Relaxed structures from a DFT study of gaseous InF2Cl; name: chlorodifluoroindium

They can include metastable forms and fragments. An ion may have rearranged or come apart. Learned potentials proposed many of the starting structures.

The cation of InF2Cl (1 Cl, 2 F and 1 In atoms, charge +1, doublet), relaxed in ωB97X-D3(BJ):
4
pbc="F F F"
In 0.472 0.239 -0.025
F 0.182 1.198 -1.599
F 1.207 -0.499 1.523
Cl -1.86 -0.938 0.102

The anion of InF2Cl (1 Cl, 2 F and 1 In atoms, charge -1, doublet), relaxed in ωB97X-D3(BJ):
4
pbc="F F F"
In 0.3 -0.451 -0.303
F 0.514 1.256 -1.361
F 1.259 -0.119 1.443
Cl -2.073 -0.686 0.221
